Relaxed structures from a DFT study of the aqueous cleavage of the Si-O bond of Si(OSiH3)F2-OSiH3 (a cluster model of SiO2) by HF with H3PO4; 3 further explicit waters, its parts already together

They can include metastable forms and fragments. Learned potentials proposed many of the starting structures.

The reactants' complex (3 F, 16 H, 9 O, 1 P and 3 Si atoms, singlet), relaxed in B3LYP-D4 in a continuum of water:
32
pbc="F F F"
F -2.634 -0.502 -1.415
Si -2.955 -0.1 0.097
F -4.507 0.293 0.066
O -2.123 1.185 0.526
Si -1.325 2.62 0.324
O -2.809 -1.35 1.067
Si -2.049 -2.694 1.669
F -1.072 -1.673 -4.292
O 2.253 -1.165 -1.109
P 0.712 -0.937 -1.291
O 0.027 -1.025 0.118
O 0.482 0.496 -1.869
O 0.129 -1.98 -2.179
O 3.298 0.55 0.559
O 2.222 2.286 -1.29
O 1.143 0.146 2.197
H -1.28 2.967 -1.113
H 0.039 2.472 0.873
H -2.066 3.657 1.077
H -1.56 -3.539 0.56
H -0.944 -2.286 2.561
H -3.071 -3.429 2.449
H 4.189 0.436 0.925
H 2.731 -0.539 -0.47
H 0.437 -0.528 0.89
H -0.586 -1.772 -3.434
H 2.758 1.812 -0.612
H 2.662 0.472 1.309
H 1.177 1.223 -1.656
H 2.829 2.452 -2.028
H 1.204 -0.477 2.94
H 0.691 0.929 2.552

The products' complex (3 F, 16 H, 9 O, 1 P and 3 Si atoms, singlet), relaxed in B3LYP-D4 in a continuum of water:
32
pbc="F F F"
F -2.465 -0.803 -0.954
Si -2.248 -1.873 0.354
F -3.327 -2.892 -0.32
O -0.635 -2.061 -0.055
Si 0.499 -3.14 0.544
O 2.055 1.896 0.839
Si 2.511 0.531 1.671
F -2.081 -2.922 1.679
O -1.493 1.049 -2.637
P -0.132 1.073 -1.844
O 0.442 -0.383 -1.784
O -0.279 1.67 -0.471
O 0.801 1.868 -2.784
O 2.947 2.645 -1.675
O -2.764 -0.638 1.37
O -2.407 1.805 0.844
H -0.008 -4.526 0.445
H 1.684 -2.977 -0.326
H 0.851 -2.809 1.942
H 1.483 0.169 2.678
H 2.699 -0.614 0.747
H 3.793 0.854 2.336
H 1.698 2.189 -2.364
H 1.15 1.873 0.432
H 0.002 -1.009 -1.13
H -1.519 1.799 0.299
H 3.714 2.128 -1.969
H 2.803 2.392 -0.731
H -2.137 0.433 -2.221
H -2.78 -0.852 2.316
H -2.596 0.816 1.1
H -2.262 2.311 1.664

An intermediate (3 F, 16 H, 9 O, 1 P and 3 Si atoms, singlet), relaxed in B3LYP-D4 in a continuum of water:
32
pbc="F F F"
F 2.064 0.493 -3.589
Si 1.036 0.173 -2.361
F 1.249 1.734 -1.779
O 1.618 -0.459 -0.922
Si 1.988 -2.032 -0.495
O -0.612 0.46 -2.537
Si -1.836 -0.591 -2.988
F 0.834 -1.407 -2.993
O -0.687 2.726 0.736
P -0.247 1.472 1.422
O 1.26 1.089 1.193
O -1.123 0.273 0.943
O -0.361 1.675 2.967
O -0.624 -1.9 2.202
O 0.419 -0.432 4.33
O -1.491 2.718 -1.593
H 0.788 -2.894 -0.525
H 3.034 -2.572 -1.392
H 2.51 -1.949 0.887
H -1.669 -1.025 -4.391
H -3.082 0.198 -2.855
H -1.885 -1.756 -2.079
H -1.109 1.871 -2.009
H -0.043 0.901 3.534
H -1.43 -2.374 2.461
H -0.946 -0.629 1.408
H 0.029 -0.528 5.215
H -0.255 -1.533 3.038
H 1.38 -0.492 4.464
H 1.452 0.567 0.357
H -1.118 3.478 -2.074
H -1.142 2.747 -0.578

An intermediate (3 F, 16 H, 9 O, 1 P and 3 Si atoms, singlet), relaxed in B3LYP-D4 in a continuum of water:
32
pbc="F F F"
F 1.666 -1.405 -1.059
Si 1.35 -0.077 -1.954
F 2.589 0.831 -2.49
O -0.213 0.392 -2.095
Si -1.229 1.697 -1.928
O 1.513 0.893 -0.376
Si 2.69 2.004 0.124
F 1.345 -0.973 -3.35
O -1.899 -0.52 2.845
P -0.67 -0.724 1.905
O 0.473 -1.065 2.909
O -0.417 0.493 1.06
O -0.867 -2.013 1.043
O 2.693 -1.475 1.653
O -1.839 -1.861 -1.334
O -3.942 0.47 1.599
H -1.547 2.201 -3.284
H -2.464 1.228 -1.264
H -0.579 2.765 -1.138
H 2.333 2.325 1.521
H 4.017 1.362 0.041
H 2.622 3.205 -0.731
H -2.724 -0.143 2.377
H -1.323 -1.174 -1.8
H 1.371 -1.255 2.458
H 0.69 0.705 0.299
H 3.099 -2.335 1.845
H 2.438 -1.516 0.712
H -1.264 -1.923 0.105
H -1.667 -2.683 -1.821
H -4.613 -0.204 1.4
H -3.632 0.775 0.729
